Relaxed surfaces of Y3BiS6 (P21/m)

Miller indices refer to the conventional cell with roughly a = 10.8 Å, b = 3.9 Å, c = 10.6 Å, beta = 90.5°. A slab's termination, or an adsorbate's site, needn't be the most stable one. Unless it was free, the lattice is the bulk crystal's, which may come from another functional.

A (100) slab (2 Bi, 12 S and 6 Y atoms), relaxed in r2SCAN with the first 6 atoms held:
20
Lattice="3.9257 0 0 0 10.6504 0 0 0 25.5357" pbc="T T F"
S 2.944 0.705 11.36
Bi 2.944 5.038 12.08
S 0.981 3.191 12.57
S 2.944 8.791 13.078
Y 0.981 0.085 13.473
S 0.981 5.99 14.233
S 2.944 7.572 7.48
Bi 0.981 5.975 8.165
S 0.981 10.335 8.72
S 2.944 3.866 9.495
Y 0.981 1.989 10.047
Y 2.944 9.02 9.965
S 0.981 6.946 10.538
S 2.944 1.618 14.897
Y 2.944 7.345 15.415
Y 0.981 3.695 15.894
S 0.981 9.199 16.282
S 2.944 5.088 16.958
Y 2.944 0.4 17.188
S 0.981 1.873 18.031

A (10-1) slab (4 Bi, 24 S and 12 Y atoms), relaxed in r2SCAN:
40
Lattice="3.9257 0 0 0 15.1996 0 0 0 29.7274" pbc="T T F"
S 2.944 2.855 7.728
S 0.981 6.14 7.961
S 2.944 14.507 8.715
Y 0.981 1.394 8.949
Bi 0.981 8.451 9.024
Y 2.944 4.918 9.462
S 2.944 10.97 9.549
Y 0.981 12.856 9.78
S 2.944 7.78 10.677
S 2.944 2.477 10.811
S 0.981 5.183 11.514
S 0.981 15.085 11.627
S 0.981 11.89 12.321
Y 2.944 10.074 12.411
Y 0.981 2.674 12.648
Bi 2.944 14.157 13.254
Y 2.944 6.213 13.45
S 0.981 8.301 13.504
S 2.944 1.44 14.251
S 0.981 4.602 14.608
S 2.944 10.73 15.119
S 0.981 13.891 15.476
S 2.944 7.031 16.223
Y 0.981 9.118 16.277
Bi 0.981 1.174 16.474
Y 2.944 12.658 17.08
Y 0.981 5.257 17.316
S 2.944 3.442 17.407
S 2.944 0.247 18.1
S 2.944 10.148 18.213
S 0.981 12.855 18.917
S 0.981 7.552 19.05
Y 2.944 2.475 19.947
S 0.981 4.362 20.178
Y 0.981 10.414 20.266
Bi 2.944 6.88 20.703
Y 2.944 13.937 20.778
S 0.981 0.824 21.012
S 2.944 9.192 21.767
S 0.981 12.477 22

A (20-1) slab (6 Bi, 36 S and 18 Y atoms), relaxed in r2SCAN with the first 31 atoms held:
60
Lattice="3.9257 0 0 0 23.9475 0 0 0 30.8031" pbc="T T F"
S 2.944 8.726 12.028
S 0.981 5.703 12.428
Y 2.944 13.513 12.829
Y 2.944 17.454 13.106
S 0.981 11.598 13.348
Y 2.944 4.077 13.583
S 0.981 15.451 13.556
S 0.981 19.246 13.597
S 2.944 1.31 13.794
S 0.981 22.492 13.827
Bi 0.981 7.797 14.14
Bi 2.944 21.062 15.094
S 0.981 3.601 15.44
S 2.944 6.366 15.407
S 2.944 9.612 15.637
Y 0.981 0.833 15.651
S 2.944 13.407 15.678
S 2.944 17.26 15.886
Y 0.981 11.404 16.128
Y 0.981 15.345 16.405
S 2.944 23.155 16.806
S 0.981 20.132 17.206
Y 2.944 3.994 17.607
Y 2.944 7.935 17.884
S 0.981 2.08 18.126
S 0.981 5.932 18.334
S 0.981 9.727 18.375
Y 2.944 18.506 18.361
S 0.981 12.974 18.605
S 2.944 15.739 18.572
Bi 0.981 22.226 18.918
S 0.981 15.088 7.621
S 2.944 11.016 8.941
Y 2.944 13.628 8.94
S 0.981 8.033 9.055
Bi 0.981 17.088 9.288
Bi 2.944 6.799 10.296
S 2.944 19.26 10.622
Y 0.981 10.416 10.668
S 2.944 15.937 10.653
S 0.981 13.253 10.757
S 2.944 22.917 10.879
S 2.944 2.761 11.089
Y 0.981 21.015 11.441
Y 0.981 0.948 11.718
Bi 2.944 11.843 19.972
S 0.981 18.12 20.147
S 2.944 20.842 20.16
S 2.944 0.111 20.327
Y 0.981 15.386 20.64
S 2.944 3.851 20.89
Y 0.981 5.927 20.928
S 2.944 7.618 20.857
Y 0.981 1.776 20.97
S 2.944 13.736 21.668
Y 2.944 18.632 22.273
Y 2.944 22.525 22.589
S 0.981 16.825 22.938
S 0.981 20.559 23.1
S 0.981 0.322 23.21
